Relaxed structures from a DFT study of N(CH3)2 adsorbed on Al/Ni-terminated NiAl(110) precovered with 7.5 Cl per nm²

They can include metastable forms and reference structures, such as a clean host or a free molecule. Learned potentials proposed many of the starting structures, and made any amorphous part.

A slab (Al32C2Cl7H6NNi32), relaxed in rev-vdW-DF2 with the first 32 atoms held:
80
Lattice="9.9787 0 0 -3.3262 9.408 0 0 0 22.5" pbc="T T F"
Ni 0 0 6
Al 2.495 0 6
Ni 4.989 0 6
Al 7.484 0 6
Al -0.832 2.352 6
Ni 1.663 2.352 6
Al 4.158 2.352 6
Ni 6.652 2.352 6
Ni -1.663 4.704 6
Al 0.832 4.704 6
Ni 3.326 4.704 6
Al 5.821 4.704 6
Al -2.495 7.056 6
Ni 0 7.056 6
Al 2.495 7.056 6
Ni 4.989 7.056 6
Al 0.832 1.176 8.037
Ni 3.326 1.176 8.037
Al 5.821 1.176 8.037
Ni 8.316 1.176 8.037
Ni 0 3.528 8.037
Al 2.495 3.528 8.037
Ni 4.989 3.528 8.037
Al 7.484 3.528 8.037
Al -0.832 5.88 8.037
Ni 1.663 5.88 8.037
Al 4.158 5.88 8.037
Ni 6.653 5.88 8.037
Ni -1.663 8.232 8.037
Al 0.832 8.232 8.037
Ni 3.326 8.232 8.037
Al 5.821 8.232 8.037
Al 2.498 0.014 9.987
Al 4.147 2.348 9.979
Al 9.107 2.337 10.009
Al 0.828 4.746 10.014
Al 5.827 4.658 10.027
Al -2.451 7.063 10.019
Al 2.512 7.074 10.003
Al 4.15 9.385 10.009
Ni 9.972 0.002 10.111
Ni 1.625 2.374 10.069
Ni -1.648 4.687 10.116
Ni 3.325 4.713 10.107
Ni 5.042 7.019 10.104
Ni 6.599 2.288 10.186
Ni 0.039 7.13 10.177
Ni 5.001 -0.001 10.287
Ni 3.234 1.258 11.84
Ni 8.313 1.103 11.911
Ni 4.995 3.372 11.935
Ni -0.072 3.565 11.868
Ni 1.735 5.926 11.908
Ni 6.669 5.875 11.866
Ni 3.362 8.195 11.91
Ni -1.534 8.265 11.929
Al 0.79 1.199 12.138
Al 2.447 3.571 12.116
Al 4.204 5.829 12.148
Al 5.897 8.209 12.143
Al 7.467 3.498 12.199
Al -0.812 5.897 12.184
Al 5.783 1.072 12.521
Al 0.876 8.303 12.485
H 3.081 1.497 13.705
N 4.719 0.122 14.02
Cl 0.822 2.934 13.954
Cl 4.112 4.207 13.969
Cl 7.462 5.218 13.987
Cl 0.757 6.31 14.045
Cl 4.528 7.485 13.956
Cl -2.489 8.841 13.982
Cl 7.574 1.746 14.074
C 3.657 1.011 14.528
H 2.688 8.166 15.046
H 2.927 0.452 15.133
H 4.085 1.826 15.133
C 2.003 8.982 15.255
H 5.871 0.368 15.795
H 1.205 8.597 15.911

A slab (Al32C2Cl7H6NNi32), relaxed in rev-vdW-DF2 with the first 32 atoms held:
80
Lattice="9.9787 0 0 -3.3262 9.408 0 0 0 22.5" pbc="T T F"
Ni 0 0 6
Al 2.495 0 6
Ni 4.989 0 6
Al 7.484 0 6
Al -0.832 2.352 6
Ni 1.663 2.352 6
Al 4.158 2.352 6
Ni 6.652 2.352 6
Ni -1.663 4.704 6
Al 0.832 4.704 6
Ni 3.326 4.704 6
Al 5.821 4.704 6
Al -2.495 7.056 6
Ni 0 7.056 6
Al 2.495 7.056 6
Ni 4.989 7.056 6
Al 0.832 1.176 8.037
Ni 3.326 1.176 8.037
Al 5.821 1.176 8.037
Ni 8.316 1.176 8.037
Ni 0 3.528 8.037
Al 2.495 3.528 8.037
Ni 4.989 3.528 8.037
Al 7.484 3.528 8.037
Al -0.832 5.88 8.037
Ni 1.663 5.88 8.037
Al 4.158 5.88 8.037
Ni 6.653 5.88 8.037
Ni -1.663 8.232 8.037
Al 0.832 8.232 8.037
Ni 3.326 8.232 8.037
Al 5.821 8.232 8.037
Al 7.514 0.003 10.015
Al 4.145 2.353 10.028
Al 9.14 2.352 10.008
Al 0.821 4.691 10.004
Al 5.812 4.691 9.973
Al -2.485 7.071 10.049
Al 2.488 7.062 9.999
Al -0.819 9.399 10.036
Ni 0.052 0.021 10.148
Ni 5.043 0.073 10.099
Ni 3.298 4.688 10.105
Ni -0.032 6.991 10.108
Ni 4.994 7.052 10.077
Ni 1.637 2.345 10.154
Ni 6.655 2.354 10.177
Ni 8.298 4.718 10.177
Ni 8.261 1.216 11.917
Ni 0.031 3.504 11.888
Ni 4.935 3.567 11.895
Ni 1.576 5.914 11.898
Ni 6.599 5.853 11.869
Ni 3.281 8.281 11.893
Ni 3.38 1.152 11.955
Ni -1.668 8.254 12.03
Al 0.851 8.262 11.973
Al 4.095 5.914 12.073
Al 5.83 8.234 12.115
Al 2.49 3.514 12.207
Al 7.489 3.531 12.215
Al 0.853 1.174 12.265
Al 5.811 1.184 12.392
Al -0.872 5.931 12.385
Cl 5.86 4.465 13.833
N -1.091 7.273 13.8
Cl 4.245 7.492 13.886
Cl 9.292 0.742 13.975
Cl 2.491 1.712 14.037
Cl -0.894 4.008 14.009
Cl 2.254 5.033 13.975
H 1.025 7.732 14.016
H 6.872 6.814 14.328
Cl 5.868 1.113 14.587
C 0.074 7.714 14.591
C -2.179 7.157 14.793
H -0.081 8.719 15.011
H -2.366 8.133 15.272
H 0.272 7 15.413
H -1.896 6.433 15.58

A slab (Al32C2Cl7H6NNi32), relaxed in rev-vdW-DF2 with the first 32 atoms held:
80
Lattice="9.9787 0 0 -3.3262 9.408 0 0 0 22.5" pbc="T T F"
Ni 0 0 6
Al 2.495 0 6
Ni 4.989 0 6
Al 7.484 0 6
Al -0.832 2.352 6
Ni 1.663 2.352 6
Al 4.158 2.352 6
Ni 6.652 2.352 6
Ni -1.663 4.704 6
Al 0.832 4.704 6
Ni 3.326 4.704 6
Al 5.821 4.704 6
Al -2.495 7.056 6
Ni 0 7.056 6
Al 2.495 7.056 6
Ni 4.989 7.056 6
Al 0.832 1.176 8.037
Ni 3.326 1.176 8.037
Al 5.821 1.176 8.037
Ni 8.316 1.176 8.037
Ni 0 3.528 8.037
Al 2.495 3.528 8.037
Ni 4.989 3.528 8.037
Al 7.484 3.528 8.037
Al -0.832 5.88 8.037
Ni 1.663 5.88 8.037
Al 4.158 5.88 8.037
Ni 6.653 5.88 8.037
Ni -1.663 8.232 8.037
Al 0.832 8.232 8.037
Ni 3.326 8.232 8.037
Al 5.821 8.232 8.037
Al 7.492 0.026 10.03
Al -0.823 2.345 9.995
Al 4.194 2.357 9.987
Al 0.831 4.695 9.97
Al 5.827 4.71 9.98
Al 2.465 7.045 10.018
Al 7.478 7.054 10.018
Al -0.829 9.376 10.048
Ni 4.992 0.009 10.137
Ni 1.693 2.295 10.084
Ni 6.683 2.376 10.141
Ni 3.332 4.698 10.071
Ni 4.957 7.116 10.089
Ni -1.661 4.703 10.157
Ni -0.022 7.013 10.162
Ni -3.322 9.403 10.204
Ni 0.094 3.489 11.825
Ni 3.378 1.206 11.876
Ni 8.42 1.2 11.916
Ni 5.075 3.583 11.887
Ni 1.538 5.834 11.895
Ni 6.534 5.897 11.856
Ni -1.76 8.21 11.943
Ni 3.338 8.194 11.881
Al 2.516 3.535 12.066
Al 4.13 5.87 12.113
Al 5.894 1.171 12.198
Al 0.774 8.215 12.205
Al 0.888 1.17 12.346
Al 7.559 3.583 12.346
Al -0.92 5.851 12.361
Al 5.775 8.229 12.374
Cl 4.36 2.261 13.781
N 8.305 4.714 13.82
Cl 2.69 5.197 13.938
Cl 2.313 8.556 13.929
Cl 7.538 1.714 13.965
Cl -0.83 7.733 14.007
H 0.241 3.808 14.068
H 6.365 5.548 14.151
Cl 1.162 1.402 14.511
Cl 5.586 8.043 14.55
C -0.577 4.222 14.679
C 7.226 5.171 14.724
H -0.926 3.419 15.348
H 6.884 4.327 15.35
H -0.169 5.05 15.285
H 7.576 5.987 15.377

A slab (Al32C2Cl7H6NNi32), relaxed in rev-vdW-DF2 with the first 32 atoms held:
80
Lattice="9.9787 0 0 -3.3262 9.408 0 0 0 22.5" pbc="T T F"
Ni 0 0 6
Al 2.495 0 6
Ni 4.989 0 6
Al 7.484 0 6
Al -0.832 2.352 6
Ni 1.663 2.352 6
Al 4.158 2.352 6
Ni 6.652 2.352 6
Ni -1.663 4.704 6
Al 0.832 4.704 6
Ni 3.326 4.704 6
Al 5.821 4.704 6
Al -2.495 7.056 6
Ni 0 7.056 6
Al 2.495 7.056 6
Ni 4.989 7.056 6
Al 0.832 1.176 8.037
Ni 3.326 1.176 8.037
Al 5.821 1.176 8.037
Ni 8.316 1.176 8.037
Ni 0 3.528 8.037
Al 2.495 3.528 8.037
Ni 4.989 3.528 8.037
Al 7.484 3.528 8.037
Al -0.832 5.88 8.037
Ni 1.663 5.88 8.037
Al 4.158 5.88 8.037
Ni 6.653 5.88 8.037
Ni -1.663 8.232 8.037
Al 0.832 8.232 8.037
Ni 3.326 8.232 8.037
Al 5.821 8.232 8.037
Al 4.174 2.361 10.007
Al 9.141 2.355 10.001
Al 0.85 4.716 9.98
Al 5.842 4.692 10.03
Al 2.489 7.054 10.032
Al 7.468 7.055 10.009
Al -0.839 9.391 9.997
Al 4.158 9.385 10.048
Ni 6.644 2.315 10.133
Ni 1.664 2.358 10.079
Ni -1.646 4.737 10.103
Ni 3.37 4.739 10.132
Ni 6.652 9.406 10.108
Ni 0.009 7.05 10.153
Ni 4.957 7.007 10.155
Ni 1.654 9.407 10.152
Ni 3.36 1.122 11.848
Ni 8.288 1.257 11.93
Ni 0.011 3.544 11.857
Ni 4.942 3.584 11.938
Ni 1.698 5.841 11.932
Ni 6.578 5.941 11.943
Ni -1.725 8.248 11.902
Ni 3.37 8.121 11.963
Al 0.807 1.202 12.14
Al 2.522 3.492 12.066
Al 7.492 3.536 12.114
Al 5.807 8.257 12.141
Al 5.829 1.141 12.23
Al -0.872 5.902 12.167
Al 0.841 8.224 12.233
Al 4.16 5.858 12.625
Cl 0.649 4.852 13.798
Cl 2.332 1.844 13.909
Cl 7.5 5.126 13.919
Cl 9.125 0.519 13.989
Cl 5.573 2.617 13.99
Cl -0.751 7.923 13.996
Cl 2.485 8.739 14.019
N 4.259 5.833 14.471
H 5.711 7.366 14.637
H 3.031 4.145 14.805
C 5.026 6.774 15.258
C 3.54 4.943 15.354
H 4.374 7.481 15.808
H 2.776 5.488 15.947
H 5.646 6.242 16.006
H 4.232 4.46 16.071

A slab (Al32C2Cl7H6NNi32), relaxed in rev-vdW-DF2 with the first 32 atoms held:
80
Lattice="9.9787 0 0 -3.3262 9.408 0 0 0 22.5" pbc="T T F"
Ni 0 0 6
Al 2.495 0 6
Ni 4.989 0 6
Al 7.484 0 6
Al -0.832 2.352 6
Ni 1.663 2.352 6
Al 4.158 2.352 6
Ni 6.652 2.352 6
Ni -1.663 4.704 6
Al 0.832 4.704 6
Ni 3.326 4.704 6
Al 5.821 4.704 6
Al -2.495 7.056 6
Ni 0 7.056 6
Al 2.495 7.056 6
Ni 4.989 7.056 6
Al 0.832 1.176 8.037
Ni 3.326 1.176 8.037
Al 5.821 1.176 8.037
Ni 8.316 1.176 8.037
Ni 0 3.528 8.037
Al 2.495 3.528 8.037
Ni 4.989 3.528 8.037
Al 7.484 3.528 8.037
Al -0.832 5.88 8.037
Ni 1.663 5.88 8.037
Al 4.158 5.88 8.037
Ni 6.653 5.88 8.037
Ni -1.663 8.232 8.037
Al 0.832 8.232 8.037
Ni 3.326 8.232 8.037
Al 5.821 8.232 8.037
Al -0.833 2.362 9.992
Al 4.165 2.367 10.015
Al 0.857 4.717 10.012
Al 2.483 7.059 10.009
Al -0.83 9.406 9.964
Al 4.163 9.376 10.013
Ni 6.62 2.279 10.086
Ni 1.672 2.366 10.088
Al 5.844 4.701 10.055
Ni -1.599 4.767 10.111
Al 7.462 7.034 10.065
Ni 6.645 9.404 10.086
Ni 3.363 4.745 10.157
Ni 4.97 6.995 10.161
Ni -0.022 7.059 10.191
Ni 1.653 9.405 10.171
Ni 3.288 1.173 11.85
Ni 8.26 1.23 11.893
Ni -0.052 3.582 11.896
Ni 1.718 5.862 11.911
Ni 3.379 8.163 11.905
Ni -1.656 8.29 11.87
Al 7.465 3.519 11.965
Ni 4.937 3.56 11.969
Al 0.78 1.22 12.078
Al 2.496 3.535 12.12
Ni 6.606 5.87 12.09
Al 5.836 8.216 12.117
Al 0.862 8.208 12.232
Al 5.818 1.191 12.274
Al -0.9 5.894 12.394
Al 4.167 5.875 12.475
Cl 2.752 0.01 13.816
N 7.742 5.694 13.814
Cl 9.172 0.407 13.93
Cl 5.185 2.607 14.042
Cl 1.129 3.073 13.96
Cl 0.82 6.369 13.996
Cl 2.7 8.917 13.96
H 7.994 3.554 14.083
H -2.434 7.76 14.287
C 7.8 4.485 14.655
Cl 4.127 5.83 14.671
C 7.536 6.789 14.786
H 6.861 4.35 15.211
H 6.568 6.665 15.295
H -1.336 4.565 15.368
H -1.637 6.78 15.543

A slab (Al32Cl7Ni32), relaxed in rev-vdW-DF2 with the first 32 atoms held:
71
Lattice="9.9787 0 0 -3.3262 9.408 0 0 0 22.5" pbc="T T F"
Ni 0 0 6
Al 2.495 0 6
Ni 4.989 0 6
Al 7.484 0 6
Al -0.832 2.352 6
Ni 1.663 2.352 6
Al 4.158 2.352 6
Ni 6.652 2.352 6
Ni -1.663 4.704 6
Al 0.832 4.704 6
Ni 3.326 4.704 6
Al 5.821 4.704 6
Al -2.495 7.056 6
Ni 0 7.056 6
Al 2.495 7.056 6
Ni 4.989 7.056 6
Al 0.832 1.176 8.037
Ni 3.326 1.176 8.037
Al 5.821 1.176 8.037
Ni 8.316 1.176 8.037
Ni 0 3.528 8.037
Al 2.495 3.528 8.037
Ni 4.989 3.528 8.037
Al 7.484 3.528 8.037
Al -0.832 5.88 8.037
Ni 1.663 5.88 8.037
Al 4.158 5.88 8.037
Ni 6.653 5.88 8.037
Ni -1.663 8.232 8.037
Al 0.832 8.232 8.037
Ni 3.326 8.232 8.037
Al 5.821 8.232 8.037
Al 2.485 0.004 9.999
Al 7.485 0.001 10.019
Al 4.151 2.36 9.999
Al 9.135 2.358 10.011
Al 0.822 4.713 10.011
Al 5.806 4.696 10.025
Al -2.492 7.073 10.025
Al 2.494 7.055 10.019
Ni 1.688 9.391 10.04
Ni 9.958 0.016 10.139
Ni 6.624 2.347 10.131
Ni 1.662 2.353 10.105
Ni 3.305 4.718 10.139
Ni 8.311 4.708 10.124
Ni -0.005 7.085 10.131
Ni 5 7.048 10.152
Ni 3.315 1.184 11.888
Ni 8.344 1.165 11.907
Ni 4.974 3.462 11.924
Ni -0.051 3.564 11.903
Ni 1.683 5.857 11.907
Ni 6.598 5.919 11.897
Ni -1.605 8.269 11.924
Ni 3.254 8.284 11.919
Al 0.836 1.187 12.197
Al 5.764 1.167 12.192
Al 2.486 3.519 12.197
Al 7.462 3.528 12.179
Al -0.838 5.901 12.178
Al 4.148 5.878 12.23
Al 5.819 8.243 12.229
Al 0.821 8.289 12.193
Cl 7.325 1.727 13.996
Cl 0.892 2.902 13.998
Cl 4.16 4.236 14.032
Cl 7.549 5.252 13.973
Cl 0.82 6.636 13.997
Cl 4.15 7.653 13.991
Cl -2.604 8.786 14.031
